Relaxed surfaces of Ba7I2F12 (P-6)

Miller indices refer to the conventional cell with roughly a = 10.9 Å, c = 4.3 Å. A slab's termination, or an adsorbate's site, needn't be the most stable one. Unless it was free, the lattice is the bulk crystal's, which may come from another functional.

A (10-10) slab (14 Ba, 24 F and 4 I atoms), relaxed in r2SCAN with the first 20 atoms held:
42
Lattice="4.3053 0 0 0 10.8265 0 0 0 33.2658" pbc="T T F"
F 2.153 9.854 12.441
Ba 2.153 1.747 12.846
F 0 7.665 13.178
F 0 3.248 13.328
F 2.153 5.437 13.942
Ba 2.153 7.998 14.718
I 0 0 15.103
F 2.153 2.791 15.592
Ba 0 4.245 15.711
F 0 7.005 15.99
F 2.153 9.007 17.276
Ba 2.153 1.081 17.745
F 0 2.679 17.969
I 2.153 5.413 18.228
Ba 0 8.178 18.476
F 0 10.74 18.803
F 2.153 1.689 20.351
F 2.153 9.114 20.392
Ba 0 3.817 20.499
F 0 6.556 20.726
F 2.153 3.747 8.03
I 2.153 10.66 8.469
Ba 2.153 6.344 8.62
F 0 7.73 8.973
Ba 0 2.626 9.103
F 0 5.122 9.468
F 2.153 3.631 11.022
F 2.153 6.941 11.087
Ba 0 9.282 11.078
F 0 1.145 11.307
Ba 0 5.409 12.019
Ba 0 0.004 21.324
F 2.153 4.414 21.857
Ba 2.153 7.111 22.305
F 0 2.279 22.53
F 0 8.654 22.677
F 2.153 0.092 23.232
Ba 2.153 2.634 24.032
I 0 5.432 24.771
F 2.153 8.505 24.886
Ba 0 9.712 24.952
F 0 1.399 25.217

A (10-10) slab (14 Ba, 24 F and 4 I atoms), relaxed in r2SCAN with the first 19 atoms held:
42
Lattice="4.3053 0 0 0 10.8265 0 0 0 33.004" pbc="T T F"
F 2.153 2.791 12.517
Ba 0 4.245 12.636
F 0 7.005 12.915
F 2.153 9.007 14.201
Ba 2.153 1.081 14.67
F 0 2.679 14.894
I 2.153 5.413 15.153
Ba 0 8.178 15.4
F 0 10.74 15.728
F 2.153 1.689 17.276
F 2.153 9.114 17.317
Ba 0 3.817 17.424
F 0 6.556 17.651
Ba 0 0 18.279
F 2.153 4.441 18.742
Ba 2.153 7.161 19.147
F 0 2.252 19.479
F 0 8.661 19.629
F 2.153 0.024 20.243
F 2.153 7.433 7.834
F 2.153 4.068 8.209
Ba 0 9.215 8.224
F 0 0.91 8.319
Ba 0 5.368 8.802
F 2.153 9.89 9.393
Ba 2.153 1.815 9.69
F 0 7.583 10.122
F 0 3.272 10.221
F 2.153 5.444 10.955
Ba 2.153 7.963 11.691
I 0 0.007 11.992
Ba 2.153 2.565 20.932
I 0 5.351 21.392
F 2.153 8.182 21.859
Ba 0 9.624 22.102
F 0 1.552 22.243
F 2.153 3.542 23.533
F 0 7.863 23.949
Ba 2.153 6.465 24.035
Ba 0 2.698 24.541
I 2.153 10.774 24.972
F 0 5.144 25.105

A (21-30) slab (21 Ba, 36 F and 6 I atoms), relaxed in r2SCAN with the first 23 atoms held:
63
Lattice="4.3053 0 0 0 28.6441 0 0 0 25.9468" pbc="T T F"
F 0 27.221 10.959
F 2.153 14.066 11.444
I 2.153 24.552 11.609
F 2.153 17.146 11.928
F 0 9.788 11.987
Ba 2.153 11.364 11.951
F 2.153 7.519 12.124
Ba 2.153 4.844 12.229
Ba 0 21.859 12.281
Ba 0 15.087 12.485
I 0 2.046 12.791
F 0 19.331 12.81
F 0 12.425 13.167
F 2.153 27.893 13.242
F 0 5.663 13.575
Ba 0 26.48 13.606
F 2.153 21.468 13.686
Ba 0 8.184 13.972
Ba 2.153 18.574 14.192
F 0 23.781 14.246
F 2.153 10.117 14.32
F 0 16.991 14.503
F 2.153 3.836 14.988
I 2.153 6.149 7.658
F 2.153 24.102 7.872
F 0 20.192 8.336
Ba 2.153 21.661 8.539
I 0 12.306 8.815
F 2.153 26.9 8.754
Ba 0 3.612 8.886
Ba 0 25.405 8.901
Ba 2.153 15.022 9.011
F 2.153 17.563 8.966
F 0 1.132 9.219
F 0 22.703 9.65
Ba 0 8.133 10.008
F 2.153 9.441 9.963
F 0 15.839 9.999
F 2.153 3.186 10.11
Ba 0 18.476 10.289
Ba 2.153 0.099 10.524
F 0 5.438 10.714
F 2.153 20.421 10.786
I 2.153 14.227 15.031
F 2.153 6.842 15.458
F 0 28.233 15.516
Ba 2.153 1.116 15.553
F 2.153 25.888 15.664
Ba 2.153 23.175 15.754
Ba 0 4.806 15.976
Ba 0 11.708 16.129
F 0 9.043 16.399
F 0 2.352 16.58
I 0 20.387 16.58
F 2.153 17.336 16.672
Ba 0 16.154 16.986
F 0 24.154 17.154
F 2.153 10.768 17.37
Ba 0 26.605 17.411
Ba 2.153 8.244 17.569
F 0 13.739 17.625
F 2.153 27.949 17.76
F 0 6.653 17.882

A (12-31) slab (28 Ba, 48 F and 8 I atoms), relaxed in r2SCAN with the first 29 atoms held:
84
Lattice="11.6511 0 0 -1.8483 13.7091 0 0 0 27.5832" pbc="T T F"
Ba 4.564 12.975 11.774
Ba 4.267 2.969 12.458
Ba 8.825 12.929 12.733
F 3.955 5.96 12.837
Ba 4.773 8.756 12.766
F -0.149 8.177 12.859
F 7.16 10.411 13
Ba 1.226 10.37 13.107
I 2.386 0.103 13.222
F 6.785 7.249 13.204
F 10.698 1.723 13.436
F 1.703 3.522 13.359
F 6.414 4.118 13.372
F 6.444 13.396 13.62
F 5.723 1.002 13.71
I 9.803 5.159 13.678
Ba 8.975 8.633 13.841
F 3.999 11.356 13.83
F -1.319 10.953 13.965
Ba 1.575 6.119 14.051
F 2.68 8.542 14.211
Ba 8.003 2.184 14.51
Ba 5.858 5.888 15.194
Ba 0.613 2.139 15.469
Ba 6.364 11.675 15.502
F 5.546 8.878 15.573
F 1.441 11.095 15.595
F 8.751 13.33 15.736
Ba 2.817 13.288 15.843
F 1.958 12.343 8.175
F 4.408 8.486 8.571
F 1.438 7.705 8.854
Ba 2.591 10.108 9.098
Ba 2.665 0.159 9.783
Ba 3.488 6.463 9.993
I -1.097 10.758 9.977
Ba 7.077 9.837 10.115
F 9.923 5.184 10.253
F 2.37 2.706 10.447
F 5.135 4.588 10.506
Ba -0.466 7.305 10.455
F 5.825 7.569 10.683
F 0.218 0.604 10.793
I 8.233 2.119 10.794
F 4.737 10.488 10.764
F 4.759 0.988 10.866
F 7.082 12.188 10.878
F 2.18 11.764 11.11
Ba 7.391 5.52 11.192
F 8.697 8.003 11.194
Ba 0.007 3.12 11.298
F 1.245 5.651 11.381
F 2.518 8.604 11.358
I 4.043 2.993 15.981
F 8.419 10.196 15.985
F 3.374 6.376 16.085
F 7.969 7.005 16.2
F 9.888 2.529 16.309
F 0.593 4.72 16.296
F 7.298 3.925 16.406
Ba -0.998 11.635 16.514
F 7.394 0.527 16.617
F 2.217 0.155 16.682
I -0.509 8.111 16.94
Ba 3.069 8.979 16.886
F 4.19 11.454 16.907
Ba 9.534 4.927 17.193
Ba 7.243 8.876 17.8
F 6.976 11.713 18.111
Ba 9.712 0.679 18.157
F 0.793 2.557 18.201
Ba 2.415 5.003 18.204
F 4.913 0.274 18.425
Ba 6.338 2.514 18.599
F -1.619 13.197 18.622
F 2.496 7.338 18.689
F 5.032 9.543 18.685
F 8.852 3.085 18.844
Ba 2.405 0.833 19.112
I 6.152 5.944 19.218
Ba 4.642 11.993 19.314
F 3.775 2.992 19.416
I 1.27 11.085 19.609
F 7.627 0.501 19.716

A (0001) slab (21 Ba, 36 F and 6 I atoms), relaxed in r2SCAN with the first 21 atoms held:
63
Lattice="10.8265 0 0 -5.4132 9.376 0 0 0 26.5633" pbc="T T F"
Ba 0 0 12.205
F 4.27 0.628 12.205
Ba 7.009 0.855 12.205
F 0.087 2.551 12.205
Ba 2.649 2.878 12.205
F 8.148 3.384 12.205
F 3.822 5.364 12.205
Ba 6.581 5.643 12.205
I 0 6.251 12.205
F -3.248 8.026 12.205
F 3.161 8.176 12.205
F 1.713 0.961 14.358
F 9.137 1.003 14.358
I 5.413 3.125 14.358
Ba -1.081 3.609 14.358
F 1.819 4.078 14.358
F -2.791 5.762 14.358
Ba 2.828 6.635 14.358
F 5.389 7.412 14.358
Ba -1.747 8.507 14.358
F 0.972 8.912 14.358
I 0 6.251 7.454
F 4.153 1.038 7.726
F 7.851 3.077 7.726
F 4.236 5.261 7.726
Ba 6.71 0.762 7.873
F 0.319 2.44 7.923
Ba 2.718 3.184 7.873
Ba 6.812 5.43 7.873
F -3.46 7.88 7.923
F 3.141 8.432 7.923
Ba 0 0 8.375
I 5.413 3.125 10.048
Ba -1.017 3.609 10.041
F 1.833 4.149 9.983
F -2.737 5.714 9.983
Ba 2.796 6.69 10.041
Ba -1.779 8.453 10.041
F 0.903 8.889 9.983
F 1.727 0.916 10.154
F 9.169 1.037 10.154
F 5.343 7.422 10.154
I 0 6.251 16.38
Ba 0 0 16.473
F 4.326 0.585 16.521
F 0.135 2.652 16.455
F 8.157 3.454 16.521
F 3.756 5.337 16.521
F -3.185 7.933 16.455
F 3.049 8.167 16.455
Ba 6.969 0.877 16.719
Ba 2.688 2.902 16.719
Ba 6.583 5.597 16.719
F 1.874 0.885 18.155
F 9.123 1.18 18.155
F 5.243 7.311 18.155
Ba -1.037 3.624 18.523
Ba 2.794 6.666 18.523
Ba -1.756 8.463 18.523
F 1.514 4.349 18.685
F -2.403 5.89 18.685
F 0.89 8.512 18.685
I 5.413 3.125 19.162
